Relaxed structures from a DFT study of Rh(C2H4)2(acac) adsorbed on Rh(111)

They can include metastable forms and reference structures, such as a clean host or a free molecule. Learned potentials proposed many of the starting structures, and made any amorphous part.

A slab (C9H15O2Rh101), relaxed in rev-vdW-DF2 with the first 50 atoms held:
127
Lattice="13.4753 0 0 -6.7377 11.67 0 0 0 25" pbc="T T F"
Rh 0 1.556 6
Rh 2.695 1.556 6
Rh 5.39 1.556 6
Rh 8.085 1.556 6
Rh 10.78 1.556 6
Rh -1.347 3.89 6
Rh 1.348 3.89 6
Rh 4.043 3.89 6
Rh 6.738 3.89 6
Rh 9.433 3.89 6
Rh -2.695 6.224 6
Rh 0 6.224 6
Rh 2.695 6.224 6
Rh 5.39 6.224 6
Rh 8.085 6.224 6
Rh -4.043 8.558 6
Rh -1.347 8.558 6
Rh 1.348 8.558 6
Rh 4.043 8.558 6
Rh 6.738 8.558 6
Rh -5.39 10.892 6
Rh -2.695 10.892 6
Rh 0 10.892 6
Rh 2.695 10.892 6
Rh 5.39 10.892 6
Rh 1.348 0.778 8.2
Rh 4.043 0.778 8.2
Rh 6.738 0.778 8.2
Rh 9.433 0.778 8.2
Rh 12.128 0.778 8.2
Rh 0 3.112 8.2
Rh 2.695 3.112 8.2
Rh 5.39 3.112 8.2
Rh 8.085 3.112 8.2
Rh 10.78 3.112 8.2
Rh -1.347 5.446 8.2
Rh 1.348 5.446 8.2
Rh 4.043 5.446 8.2
Rh 6.738 5.446 8.2
Rh 9.433 5.446 8.2
Rh -2.695 7.78 8.2
Rh 0 7.78 8.2
Rh 2.695 7.78 8.2
Rh 5.39 7.78 8.2
Rh 8.085 7.78 8.2
Rh -4.043 10.114 8.2
Rh -1.347 10.114 8.2
Rh 1.348 10.114 8.2
Rh 4.043 10.114 8.2
Rh 6.738 10.114 8.2
Rh 12.125 2.335 10.349
Rh -0.001 0 10.359
Rh 2.694 0 10.355
Rh 5.393 0.001 10.357
Rh 8.09 0.004 10.359
Rh 10.778 0.006 10.361
Rh 1.346 2.34 10.362
Rh 4.045 2.336 10.356
Rh 6.744 2.338 10.36
Rh 9.435 2.352 10.375
Rh -0.025 4.665 10.405
Rh 2.681 4.661 10.37
Rh 5.394 4.669 10.361
Rh 8.094 4.668 10.364
Rh 10.773 4.674 10.369
Rh -4.032 6.995 10.373
Rh -1.362 6.996 10.374
Rh 1.315 6.98 10.396
Rh 4.034 6.993 10.357
Rh 6.744 6.994 10.363
Rh -2.696 9.334 10.353
Rh -0.003 9.331 10.358
Rh 2.689 9.326 10.356
Rh 5.388 9.329 10.354
Rh 8.084 9.33 10.353
Rh 0.023 1.514 12.526
Rh 2.715 1.55 12.519
Rh 10.779 1.503 12.521
Rh 5.398 1.556 12.528
Rh 8.084 1.555 12.53
Rh -1.333 3.809 12.534
Rh 4.06 3.884 12.528
Rh 6.752 3.883 12.532
Rh 2.712 6.226 12.527
Rh 5.391 6.221 12.531
Rh 8.067 6.231 12.52
Rh -4.054 8.578 12.518
Rh -1.334 8.609 12.515
Rh 1.356 8.564 12.53
Rh 4.047 8.55 12.527
Rh 6.735 8.556 12.528
Rh -5.383 10.879 12.524
Rh -2.692 10.902 12.523
Rh 0.013 10.904 12.53
Rh 2.694 10.876 12.528
Rh 5.392 10.864 12.524
Rh 1.37 3.876 12.571
Rh 0 6.22 12.607
Rh 9.462 3.892 12.665
Rh -2.707 6.279 12.68
O -1.939 3.407 14.508
C 10.325 4.084 14.622
H -0.057 1.393 14.7
C -3.075 5.553 14.694
O -0.616 6.027 14.655
C -1.926 6.426 14.713
H 2.229 5.516 14.941
H -1.36 8.505 14.974
H 9.493 6.011 15.103
Rh -0.067 4.082 15.199
H -3.08 8.159 15.35
H 1.581 1.88 15.409
C 0.5 2.035 15.414
H 9.297 2.339 15.381
C -2.058 7.762 15.408
C 9.403 3.408 15.619
H 8.406 3.87 15.615
H 2.624 3.91 15.75
C 1.921 4.742 15.657
H -1.776 7.637 16.47
C -0.181 2.469 16.564
H 9.833 3.503 16.634
H -1.242 2.234 16.686
C 1.048 5.08 16.706
H 0.643 6.094 16.761
H 0.364 2.647 17.492
H 1.07 4.539 17.653

A slab (C9H15O2Rh101), relaxed in rev-vdW-DF2 with the first 50 atoms held:
127
Lattice="13.4753 0 0 -6.7377 11.67 0 0 0 25" pbc="T T F"
Rh 0 1.556 6
Rh 2.695 1.556 6
Rh 5.39 1.556 6
Rh 8.085 1.556 6
Rh 10.78 1.556 6
Rh -1.347 3.89 6
Rh 1.348 3.89 6
Rh 4.043 3.89 6
Rh 6.738 3.89 6
Rh 9.433 3.89 6
Rh -2.695 6.224 6
Rh 0 6.224 6
Rh 2.695 6.224 6
Rh 5.39 6.224 6
Rh 8.085 6.224 6
Rh -4.043 8.558 6
Rh -1.347 8.558 6
Rh 1.348 8.558 6
Rh 4.043 8.558 6
Rh 6.738 8.558 6
Rh -5.39 10.892 6
Rh -2.695 10.892 6
Rh 0 10.892 6
Rh 2.695 10.892 6
Rh 5.39 10.892 6
Rh 1.348 0.778 8.2
Rh 4.043 0.778 8.2
Rh 6.738 0.778 8.2
Rh 9.433 0.778 8.2
Rh 12.128 0.778 8.2
Rh 0 3.112 8.2
Rh 2.695 3.112 8.2
Rh 5.39 3.112 8.2
Rh 8.085 3.112 8.2
Rh 10.78 3.112 8.2
Rh -1.347 5.446 8.2
Rh 1.348 5.446 8.2
Rh 4.043 5.446 8.2
Rh 6.738 5.446 8.2
Rh 9.433 5.446 8.2
Rh -2.695 7.78 8.2
Rh 0 7.78 8.2
Rh 2.695 7.78 8.2
Rh 5.39 7.78 8.2
Rh 8.085 7.78 8.2
Rh -4.043 10.114 8.2
Rh -1.347 10.114 8.2
Rh 1.348 10.114 8.2
Rh 4.043 10.114 8.2
Rh 6.738 10.114 8.2
Rh 10.786 0.004 10.349
Rh 5.396 9.336 10.35
Rh 0 0.007 10.372
Rh 2.692 0.002 10.357
Rh 5.388 -0.001 10.357
Rh 8.085 -0.001 10.355
Rh 1.323 2.334 10.397
Rh 4.036 2.334 10.356
Rh 6.736 2.335 10.357
Rh 9.435 2.338 10.353
Rh -1.348 2.35 10.388
Rh -2.692 4.672 10.364
Rh -0.007 4.683 10.403
Rh 2.682 4.664 10.366
Rh 5.388 4.668 10.355
Rh 8.088 4.67 10.357
Rh -4.028 6.991 10.374
Rh -1.352 6.995 10.37
Rh 1.338 6.996 10.368
Rh 4.041 6.999 10.356
Rh 6.745 7.001 10.359
Rh -5.387 9.33 10.357
Rh -2.694 9.33 10.361
Rh -0.003 9.33 10.355
Rh 2.696 9.333 10.352
Rh 2.716 1.548 12.526
Rh 8.082 1.546 12.525
Rh 10.75 1.539 12.51
Rh 5.395 1.554 12.525
Rh 4.055 3.891 12.521
Rh 6.733 3.888 12.528
Rh 9.4 3.871 12.52
Rh 2.724 6.226 12.517
Rh 5.4 6.223 12.531
Rh 8.088 6.217 12.527
Rh 6.744 8.549 12.528
Rh -4.036 8.55 12.528
Rh -1.356 8.59 12.52
Rh 1.37 8.586 12.511
Rh 4.056 8.557 12.522
Rh -5.372 10.864 12.521
Rh -2.693 10.894 12.529
Rh 0.003 10.9 12.526
Rh 2.698 10.892 12.525
Rh 5.377 10.863 12.518
Rh 0.022 1.543 12.619
Rh -1.356 3.884 12.567
Rh 1.376 3.892 12.564
Rh -2.687 6.179 12.663
Rh 0.037 6.293 12.672
H 12.712 0.836 14.217
O -1.603 4.277 14.595
C -1.983 5.609 14.643
C -0.9 6.608 14.627
H -1.267 7.636 14.787
H 0.886 8.577 15.006
C -0.165 1.34 15.055
C 0.457 6.438 15.081
H 2.558 1.902 15.207
Rh 0.263 3.465 15.226
H 2.923 3.709 15.256
H 0.687 0.742 15.385
H 9.515 5.155 15.399
H 2.301 7.522 15.358
O 1.002 5.326 15.459
C 1.224 7.662 15.522
C 2.294 2.886 15.607
C -3.121 5.83 15.621
H -3.482 6.867 15.587
H 11.446 2.232 15.714
C -1.005 1.971 15.999
H -2.758 5.613 16.643
H 1.058 7.798 16.606
C 1.588 3.008 16.817
H -0.834 1.843 17.071
H 1.287 2.114 17.368
H 1.673 3.918 17.415

A slab (C9H15O2Rh101), relaxed in rev-vdW-DF2 with the first 50 atoms held:
127
Lattice="13.4753 0 0 -6.7377 11.67 0 0 0 25" pbc="T T F"
Rh 0 1.556 6
Rh 2.695 1.556 6
Rh 5.39 1.556 6
Rh 8.085 1.556 6
Rh 10.78 1.556 6
Rh -1.347 3.89 6
Rh 1.348 3.89 6
Rh 4.043 3.89 6
Rh 6.738 3.89 6
Rh 9.433 3.89 6
Rh -2.695 6.224 6
Rh 0 6.224 6
Rh 2.695 6.224 6
Rh 5.39 6.224 6
Rh 8.085 6.224 6
Rh -4.043 8.558 6
Rh -1.347 8.558 6
Rh 1.348 8.558 6
Rh 4.043 8.558 6
Rh 6.738 8.558 6
Rh -5.39 10.892 6
Rh -2.695 10.892 6
Rh 0 10.892 6
Rh 2.695 10.892 6
Rh 5.39 10.892 6
Rh 1.348 0.778 8.2
Rh 4.043 0.778 8.2
Rh 6.738 0.778 8.2
Rh 9.433 0.778 8.2
Rh 12.128 0.778 8.2
Rh 0 3.112 8.2
Rh 2.695 3.112 8.2
Rh 5.39 3.112 8.2
Rh 8.085 3.112 8.2
Rh 10.78 3.112 8.2
Rh -1.347 5.446 8.2
Rh 1.348 5.446 8.2
Rh 4.043 5.446 8.2
Rh 6.738 5.446 8.2
Rh 9.433 5.446 8.2
Rh -2.695 7.78 8.2
Rh 0 7.78 8.2
Rh 2.695 7.78 8.2
Rh 5.39 7.78 8.2
Rh 8.085 7.78 8.2
Rh -4.043 10.114 8.2
Rh -1.347 10.114 8.2
Rh 1.348 10.114 8.2
Rh 4.043 10.114 8.2
Rh 6.738 10.114 8.2
Rh 8.088 0.006 10.352
Rh -1.345 2.332 10.358
Rh 1.346 2.329 10.359
Rh 4.04 2.328 10.357
Rh 6.743 2.342 10.356
Rh 9.433 2.342 10.359
Rh -2.699 4.673 10.362
Rh -0.001 4.667 10.358
Rh 2.694 4.666 10.358
Rh 5.391 4.671 10.359
Rh 8.085 4.686 10.377
Rh -1.353 7.004 10.357
Rh 1.347 7.002 10.356
Rh 4.043 7.005 10.36
Rh 6.743 6.994 10.351
Rh 9.424 7.005 10.379
Rh -2.71 9.328 10.374
Rh -0.005 9.338 10.352
Rh 2.697 9.338 10.353
Rh 5.397 9.335 10.372
Rh 8.08 9.319 10.389
Rh -6.726 11.656 10.391
Rh -4.06 11.655 10.381
Rh -1.353 11.669 10.354
Rh 4.057 11.667 10.371
Rh 0.003 1.569 12.526
Rh 2.702 1.566 12.53
Rh 5.406 1.57 12.527
Rh 8.088 1.562 12.529
Rh 10.777 1.563 12.529
Rh -1.343 3.887 12.53
Rh 1.348 3.89 12.529
Rh 4.039 3.877 12.527
Rh 6.741 3.892 12.529
Rh 9.436 3.896 12.533
Rh -2.667 6.208 12.526
Rh 0.009 6.221 12.529
Rh 2.684 6.217 12.525
Rh 5.368 6.183 12.519
Rh 6.679 8.521 12.533
Rh -1.316 8.555 12.517
Rh 1.343 8.558 12.522
Rh 4.014 8.563 12.528
Rh -2.646 10.924 12.511
Rh 0.017 10.9 12.523
Rh 2.685 10.904 12.519
Rh -5.38 10.882 12.612
Rh 5.371 10.898 12.569
Rh 8.097 6.254 12.664
Rh -3.977 8.582 12.683
O 6.637 7.838 14.519
C 7.823 7.122 14.628
C -4.416 7.916 14.704
H 3.938 8.475 14.718
C -4.233 9.347 14.713
O -5.231 10.286 14.663
H -0.325 0.826 14.935
H -2.711 10.874 14.968
H -3.566 7.357 15.11
Rh 6.288 9.795 15.206
H -2.154 9.213 15.349
H 6.817 5.357 15.371
C 4.228 9.273 15.432
C -3.008 9.901 15.405
H 3.561 10.137 15.433
C 12.619 0.184 15.65
H 8.589 5.338 15.604
C 7.694 5.975 15.613
H 11.549 0.39 15.73
H -3.256 10.087 16.466
H 7.563 6.387 16.632
C 4.951 8.891 16.575
H 5.27 7.852 16.69
C 6.594 11.264 16.709
H -5.8 11.411 16.775
H 4.845 9.449 17.507
H 6.102 11.021 17.651

A slab (C9H15O2Rh101), relaxed in rev-vdW-DF2 with the first 50 atoms held:
127
Lattice="13.4753 0 0 -6.7377 11.67 0 0 0 25" pbc="T T F"
Rh 0 1.556 6
Rh 2.695 1.556 6
Rh 5.39 1.556 6
Rh 8.085 1.556 6
Rh 10.78 1.556 6
Rh -1.347 3.89 6
Rh 1.348 3.89 6
Rh 4.043 3.89 6
Rh 6.738 3.89 6
Rh 9.433 3.89 6
Rh -2.695 6.224 6
Rh 0 6.224 6
Rh 2.695 6.224 6
Rh 5.39 6.224 6
Rh 8.085 6.224 6
Rh -4.043 8.558 6
Rh -1.347 8.558 6
Rh 1.348 8.558 6
Rh 4.043 8.558 6
Rh 6.738 8.558 6
Rh -5.39 10.892 6
Rh -2.695 10.892 6
Rh 0 10.892 6
Rh 2.695 10.892 6
Rh 5.39 10.892 6
Rh 1.348 0.778 8.2
Rh 4.043 0.778 8.2
Rh 6.738 0.778 8.2
Rh 9.433 0.778 8.2
Rh 12.128 0.778 8.2
Rh 0 3.112 8.2
Rh 2.695 3.112 8.2
Rh 5.39 3.112 8.2
Rh 8.085 3.112 8.2
Rh 10.78 3.112 8.2
Rh -1.347 5.446 8.2
Rh 1.348 5.446 8.2
Rh 4.043 5.446 8.2
Rh 6.738 5.446 8.2
Rh 9.433 5.446 8.2
Rh -2.695 7.78 8.2
Rh 0 7.78 8.2
Rh 2.695 7.78 8.2
Rh 5.39 7.78 8.2
Rh 8.085 7.78 8.2
Rh -4.043 10.114 8.2
Rh -1.347 10.114 8.2
Rh 1.348 10.114 8.2
Rh 4.043 10.114 8.2
Rh 6.738 10.114 8.2
Rh 0 0.005 10.351
Rh 2.696 0.013 10.372
Rh 10.776 0.003 10.353
Rh -1.341 2.336 10.357
Rh 1.373 2.32 10.393
Rh 4.059 2.318 10.41
Rh 6.725 2.328 10.374
Rh 9.43 2.333 10.354
Rh -2.691 4.668 10.353
Rh 0.004 4.661 10.356
Rh 2.698 4.661 10.355
Rh 5.386 4.663 10.352
Rh 8.086 4.668 10.351
Rh -4.038 7.007 10.35
Rh -1.347 7.01 10.364
Rh 1.345 7 10.354
Rh 4.041 7.001 10.355
Rh 6.739 7.001 10.352
Rh -5.389 9.342 10.351
Rh -0.005 9.34 10.361
Rh 2.693 9.337 10.354
Rh 5.389 9.338 10.357
Rh -2.696 9.352 10.379
Rh -1.363 11.669 10.395
Rh 1.332 11.668 10.365
Rh -0.02 1.559 12.524
Rh 8.117 1.569 12.514
Rh 10.784 1.559 12.528
Rh -1.349 3.891 12.527
Rh 1.339 3.901 12.527
Rh 4.025 3.939 12.514
Rh 6.772 3.929 12.51
Rh 9.446 3.896 12.526
Rh -2.697 6.214 12.524
Rh 0.006 6.213 12.525
Rh 2.693 6.232 12.528
Rh 5.392 6.24 12.518
Rh 8.09 6.229 12.525
Rh -4.057 8.534 12.515
Rh -1.336 8.543 12.548
Rh 1.359 8.554 12.519
Rh 4.043 8.559 12.526
Rh 6.732 8.551 12.523
Rh -5.438 10.867 12.505
Rh 2.703 10.891 12.518
Rh 5.376 10.89 12.522
Rh -2.716 10.863 12.571
Rh 0.018 10.871 12.553
Rh 5.444 1.622 12.713
Rh 2.671 1.538 12.758
O -3.175 11.095 14.617
C 2.81 0.56 14.747
C 4.817 2.196 14.742
H -1.708 8.245 14.657
O 5.778 1.265 14.832
C 3.384 1.873 14.772
H 8.11 0.061 15.002
H 6.253 3.783 15.081
H 4.545 4.334 15.091
H -5.75 11.102 15.055
H 2.759 2.658 15.211
Rh -1.182 10.921 15.248
C 5.224 3.512 15.367
C 1.519 0.301 15.483
H 0.851 1.173 15.453
C -1.183 8.782 15.474
H 1.401 9.947 15.456
C 0.931 10.923 15.598
H -0.182 8.401 15.686
H -3.059 9.414 16.34
H 1.757 0.061 16.536
H 5.194 3.385 16.466
C -1.974 9.38 16.468
C 0.24 11.231 16.784
H 6.876 0.602 17.104
H -1.621 9.459 17.498
H 0.17 10.494 17.586
